Relaxed surfaces of CAl2Fe6 (Fm-3m)

Miller indices refer to the conventional cell with roughly a = 7.4 Å. A slab's termination, or an adsorbate's site, needn't be the most stable one. Unless it was free, the lattice is the bulk crystal's, which may come from another functional.

A (111) slab (12 Al, 6 C and 36 Fe atoms), relaxed in r2SCAN:
54
Lattice="5.2572 0 0 0 9.1615 0 0 0 25.0228" pbc="T T F"
Al 0 3.109 6.929
Al 2.629 7.69 6.929
Fe 1.367 0.875 7.136
Fe 3.89 0.875 7.136
Fe 2.629 2.994 7.09
Fe 1.262 5.456 7.136
Fe 3.996 5.456 7.136
Fe 0 7.575 7.09
C 0 0.019 8.158
C 2.629 4.6 8.158
Al 2.629 1.536 9.272
Fe 0 1.654 9.335
Al 0 6.117 9.272
Fe 2.629 6.235 9.335
Fe 1.264 3.815 9.367
Fe 3.993 3.815 9.367
Fe 1.365 8.395 9.367
Fe 3.893 8.395 9.367
Al 0 0.028 11.438
Fe 1.237 2.347 11.378
Fe 4.02 2.347 11.378
Fe 0 4.541 11.388
Al 2.629 4.609 11.438
Fe 1.392 6.928 11.378
Fe 3.865 6.928 11.378
Fe 2.629 9.121 11.388
C 2.629 1.564 12.511
C 0 6.145 12.511
Fe 1.237 0.781 13.645
Fe 4.02 0.781 13.645
Al 0 3.1 13.585
Fe 2.629 3.168 13.635
Fe 1.392 5.361 13.645
Fe 3.865 5.361 13.645
Fe 0 7.749 13.635
Al 2.629 7.681 13.585
Fe 0 1.474 15.688
Fe 1.365 3.894 15.656
Fe 3.893 3.894 15.656
Fe 2.629 6.054 15.688
Fe 1.264 8.475 15.656
Fe 3.993 8.475 15.656
Al 2.629 1.592 15.75
Al 0 6.173 15.75
C 0 3.109 16.865
C 2.629 7.689 16.865
Fe 2.629 0.134 17.933
Fe 1.367 2.253 17.887
Fe 3.89 2.253 17.887
Fe 0 4.714 17.933
Fe 1.262 6.834 17.887
Fe 3.996 6.834 17.887
Al 0 0.019 18.094
Al 2.629 4.6 18.094

A (100) slab (8 Al, 4 C and 24 Fe atoms, net moment 0.7 μB), relaxed in r2SCAN with the first 18 atoms held:
36
Lattice="5.2572 0 0 0 5.2572 0 0 0 27.3502" pbc="T T F"
Fe 2.629 2.629 10.822
Al 2.629 0 10.901
Al 0 2.629 10.901
Fe 0 0 10.981
Fe 1.242 1.242 12.777
Fe 4.016 1.242 12.777
C 2.629 2.629 12.777
Fe 1.242 4.016 12.777
Fe 4.016 4.016 12.777
Fe 0 0 14.573
Al 2.629 0 14.653
Al 0 2.629 14.653
Fe 2.629 2.629 14.733
C 0 0 16.529
Fe 1.387 1.387 16.529
Fe 3.87 1.387 16.529
Fe 1.387 3.87 16.529
Fe 3.87 3.87 16.529
Fe 0 0 7.113
Al 2.629 0 7.101
Al 0 2.629 7.101
Fe 2.629 2.629 7.36
C 0 0 9.003
Fe 1.381 1.381 9.037
Fe 3.876 1.381 9.037
Fe 1.381 3.876 9.037
Fe 3.876 3.876 9.037
Al 2.629 0 18.41
Al 0 2.629 18.41
Fe 2.629 2.629 18.352
Fe 0 0 18.473
Fe 1.251 1.251 20.182
Fe 4.006 1.251 20.182
Fe 1.251 4.006 20.182
Fe 4.006 4.006 20.182
C 2.629 2.629 20.376

A (311) slab (20 Al, 10 C and 60 Fe atoms), relaxed in r2SCAN:
90
Lattice="9.1615 0 0 -3.128 10.089 0 0 0 24.2979" pbc="T T F"
Al 2.995 0.853 7.171
Fe 6.697 3.381 7.229
Al 1.431 5.898 7.171
Fe 5.133 8.426 7.229
Fe 7.516 0.983 7.268
Fe 5.952 6.028 7.268
Fe 2.187 3.39 7.388
Fe 0.623 8.434 7.388
C 0.025 0 7.489
C -1.539 5.045 7.489
Fe 5.241 1.552 8.108
Al 4.493 4.143 8.135
Fe 3.677 6.596 8.108
Al 2.929 9.187 8.135
Fe -0.013 4.032 8.187
Fe -1.577 9.077 8.187
Fe 0.76 1.598 8.273
Fe -0.804 6.643 8.273
Fe 2.954 2.332 9.387
Al 7.589 2.274 9.357
Fe 2.202 4.741 9.392
Fe 6.861 4.754 9.429
Al 6.025 7.318 9.357
Fe 1.39 7.376 9.387
Fe 0.638 9.785 9.392
Fe 5.297 9.798 9.429
C 4.592 1.394 9.895
C 3.028 6.439 9.895
Fe 0.782 2.978 10.358
Fe -0.782 8.022 10.358
Al 1.526 0.435 10.453
Fe 6.18 0.42 10.487
Fe 5.336 3.111 10.468
Al -0.038 5.48 10.453
Fe 4.616 5.465 10.487
Fe 3.772 8.155 10.468
Fe 8.338 1.051 11.563
Al 3.042 3.677 11.611
Fe 7.566 3.703 11.578
Fe 6.774 6.096 11.563
Al 1.478 8.722 11.611
Fe 6.002 8.747 11.578
Fe 3.779 1.164 11.682
Fe 2.215 6.209 11.682
C 0 2.739 12.149
C -1.564 7.784 12.149
Fe 5.383 4.314 12.616
Fe 3.819 9.359 12.616
Fe 1.595 1.776 12.72
Al 6.119 1.802 12.687
Fe 0.823 4.428 12.735
Fe 0.031 6.82 12.72
Al 4.555 6.846 12.687
Fe -0.741 9.472 12.735
Al 0.038 -0.001 13.845
Fe 4.546 0.014 13.811
Fe 3.825 2.368 13.829
Al -1.526 5.044 13.845
Fe 2.982 5.059 13.811
Fe 2.261 7.413 13.829
Fe 8.38 2.501 13.94
Fe 6.816 7.545 13.94
C 4.569 4.085 14.403
C 3.005 9.129 14.403
Fe 2.301 0.725 14.869
Fe 6.959 0.738 14.906
Fe 6.208 3.147 14.911
Al 1.572 3.205 14.941
Fe 0.737 5.77 14.869
Fe 5.395 5.783 14.906
Al 0.008 8.25 14.941
Fe 4.644 8.191 14.911
Fe -0.76 3.881 16.025
Fe -2.324 8.925 16.025
Fe 0.013 1.447 16.111
Fe -1.551 6.491 16.111
Al 4.669 1.336 16.163
Fe 3.92 3.927 16.19
Al 3.105 6.381 16.163
Fe 2.356 8.972 16.19
C 1.539 0.434 16.809
C -0.025 5.479 16.809
Fe 6.975 2.089 16.91
Fe 5.411 7.133 16.91
Fe 1.645 4.496 17.03
Fe 0.081 9.54 17.03
Fe 2.465 2.098 17.069
Al 6.166 4.626 17.127
Fe 0.901 7.142 17.069
Al 4.602 9.67 17.127

A (110) slab (8 Al, 4 C and 24 Fe atoms), relaxed in r2SCAN:
36
Lattice="5.2572 0 0 0 7.503 0 0 0 24.509" pbc="T T F"
Fe 1.335 3.752 7.253
Fe 3.922 3.752 7.253
Al 2.629 1.818 8.248
Al 2.629 5.685 8.248
C 0 0 8.359
Fe 0 1.91 8.351
Fe 0 5.593 8.351
Fe 1.419 0 9.625
Fe 3.838 0 9.625
Fe 1.208 3.752 9.62
Fe 4.049 3.752 9.62
Fe 2.629 1.79 10.919
Al 0 1.865 10.947
Al 0 5.638 10.947
Fe 2.629 5.713 10.919
C 2.629 3.752 10.957
Fe 1.358 0 12.138
Fe 3.899 0 12.138
Fe 1.27 3.752 12.371
Fe 3.987 3.752 12.371
C 0 0 13.552
Al 2.629 1.886 13.562
Fe 0 1.962 13.59
Fe 0 5.541 13.59
Al 2.629 5.617 13.562
Fe 1.42 0 14.889
Fe 3.837 0 14.889
Fe 1.21 3.752 14.884
Fe 4.047 3.752 14.884
Fe 2.629 1.842 16.158
C 2.629 3.752 16.15
Fe 2.629 5.661 16.158
Al 0 1.933 16.261
Al 0 5.57 16.261
Fe 1.294 0 17.256
Fe 3.964 0 17.256

A (211) slab (16 Al, 8 C and 48 Fe atoms), relaxed in r2SCAN:
72
Lattice="5.2572 0 0 0 12.917 0 0 0 26.4394" pbc="T T F"
Fe 1.287 10.209 7.191
Fe 3.97 10.209 7.191
C 2.629 8.967 7.719
Al 2.629 12.302 7.712
Fe 0 12.169 7.794
Al 2.629 5.752 8.107
Fe 0 5.862 8.268
Fe 1.299 7.866 8.559
Fe 3.958 7.866 8.559
Fe 1.347 1.376 8.78
Fe 3.91 1.376 8.78
Al 0 3.439 9.319
Fe 2.629 3.408 9.302
Al 0 9.942 9.337
C 0 0.222 9.452
Fe 2.629 9.976 9.473
Fe 1.281 5.549 10.238
Fe 3.977 5.549 10.238
Fe 1.376 11.984 10.27
Fe 3.881 11.984 10.27
Fe 0 7.613 10.723
Al 2.629 7.666 10.781
Al 2.629 1.254 10.979
C 2.629 4.418 10.963
Fe 0 1.276 11.152
Fe 1.399 9.879 11.613
Fe 3.859 9.879 11.613
Fe 1.266 3.301 11.776
Fe 3.991 3.301 11.776
Al 0 5.507 12.445
C 0 8.734 12.365
Fe 2.629 11.93 12.423
Al 0 11.943 12.494
Fe 2.629 5.583 12.553
Fe 1.384 7.622 13.172
Fe 3.873 7.622 13.172
Fe 1.245 1.213 13.267
Fe 4.013 1.213 13.267
Fe 0 3.253 13.887
Al 2.629 9.809 13.946
Al 2.629 3.329 13.994
Fe 0 9.822 14.017
C 2.629 0.101 14.074
Fe 1.363 5.535 14.663
Fe 3.894 5.535 14.663
Fe 1.23 11.873 14.826
Fe 4.027 11.873 14.826
Fe 2.629 7.559 15.288
C 0 4.418 15.476
Al 0 7.582 15.46
Al 0 1.169 15.659
Fe 2.629 1.222 15.717
Fe 1.348 3.287 16.201
Fe 3.909 3.287 16.201
Fe 1.253 9.768 16.169
Fe 4.004 9.768 16.169
C 2.629 8.614 16.988
Fe 0 11.777 16.967
Fe 0 5.428 17.137
Al 2.629 5.397 17.12
Al 2.629 11.81 17.103
Fe 1.281 7.46 17.659
Fe 3.976 7.46 17.659
Fe 1.329 0.97 17.881
Fe 3.928 0.97 17.881
Fe 2.629 2.974 18.171
Al 0 3.083 18.333
Fe 2.629 9.584 18.645
Al 0 9.451 18.727
C 0 12.785 18.72
Fe 1.342 11.543 19.249
Fe 3.916 11.543 19.249
